Relaxed point defects in Li2SiMgTe4 (I-4)

Each is one defect in a periodic cell, named by the atoms that it adds and removes. Nearby atoms may have rearranged, and its site needn't be the most stable one. Unless it was free, the lattice is the bulk crystal's, which may come from another functional.

Li in place of one Mg atom (Li25Mg11Si12Te48, charge -1), relaxed in r2SCAN+rVV10:
96
Lattice="-9.601 -9.601 -5.9212 9.601 -9.601 -5.9212 6.4007 -6.4007 11.8424" pbc="T T T"
Te 1.701 -17.449 -10.415
Li -0.002 -16.004 -8.868
Te -1.428 -17.711 -7.331
Te 1.432 -14.294 -7.335
Si 0.04 -19.192 -5.892
Li -3.14 -15.97 -5.868
Li 3.13 -16.039 -5.872
Si -6.391 -12.805 -5.921
Si -0.039 -12.817 -5.891
Si 6.389 -12.809 -5.915
Li -3.193 -9.602 -5.923
Li 3.195 -9.602 -5.911
Li 9.594 -9.607 -5.921
Te 4.904 -20.646 -4.495
Te 4.885 -14.243 -4.492
Te -4.898 -11.36 -4.494
Te 1.499 -11.356 -4.505
Te 7.887 -11.364 -4.491
Te -1.492 -7.835 -4.484
Te 4.907 -7.839 -4.496
Te 1.443 -17.749 -4.44
Te -1.44 -14.265 -4.442
Li 3.195 -19.171 -2.992
Li 0.004 -16.003 -2.96
Mg 6.384 -16.011 -2.964
Li -3.187 -12.844 -2.989
Li 9.608 -12.806 -2.969
Mg -6.403 -9.612 -2.951
Mg 0.006 -9.617 -2.963
Li -3.21 -6.404 -2.951
Li 3.204 -6.392 -2.959
Li 3.167 -12.813 -2.933
Mg 6.413 -9.584 -2.944
Te -1.741 -17.443 -1.482
Te 1.742 -14.56 -1.479
Te 1.763 -20.891 -1.436
Te 4.648 -17.501 -1.416
Te -4.652 -14.506 -1.411
Te 8.159 -14.51 -1.438
Te -1.767 -11.11 -1.438
Te 4.642 -11.094 -1.436
Te 11.044 -11.114 -1.432
Te -4.656 -8.102 -1.414
Te 1.759 -8.106 -1.43
Te -1.757 -4.7 -1.42
Te 4.66 -4.703 -1.414
Li -0.034 -19.14 -0.058
Li 0.026 -12.867 -0.055
Si 3.197 -22.39 -0.005
Li 6.391 -19.201 -0.002
Si 3.186 -15.964 -0.029
Si 9.601 -16.007 -0.008
Li 6.399 -12.801 0
Si -3.202 -9.61 -0.009
Si 3.205 -9.601 0.002
Li 0 -6.409 0.001
Te 4.696 -20.961 1.433
Te 1.711 -17.44 1.408
Te 8.103 -17.445 1.422
Te -1.709 -14.576 1.414
Te 4.71 -14.562 1.429
Te 11.092 -14.568 1.429
Te 1.699 -11.055 1.408
Te 8.101 -11.053 1.409
Te -1.705 -8.168 1.424
Te 4.71 -8.174 1.43
Te 1.712 -4.655 1.421
Li 0.004 -16.008 2.944
Mg -3.194 -12.819 2.94
Mg 3.207 -12.806 2.944
Mg 3.198 -19.18 2.959
Mg 9.582 -19.211 2.974
Li 6.403 -15.998 2.964
Li 12.802 -16.009 2.961
Mg 9.598 -12.786 2.955
Li 0.002 -9.615 2.951
Li 6.438 -9.594 2.986
Mg 3.222 -6.405 2.962
Te -1.439 -17.71 4.495
Te 4.962 -17.695 4.491
Te 11.354 -17.707 4.495
Te 1.443 -14.299 4.493
Te 7.849 -14.292 4.5
Te 14.241 -14.296 4.494
Te -1.451 -11.31 4.495
Te 4.956 -11.304 4.492
Te 1.446 -7.905 4.487
Si -0.003 -12.807 5.92
Si 6.402 -12.793 5.924
Li 3.203 -9.604 5.928
Si 6.416 -6.442 5.891
Li 3.199 -3.206 5.917
Te 1.49 -11.361 7.35
Te 7.909 -11.348 7.335
Te 4.898 -7.848 7.353
Mg 6.399 -9.601 8.873
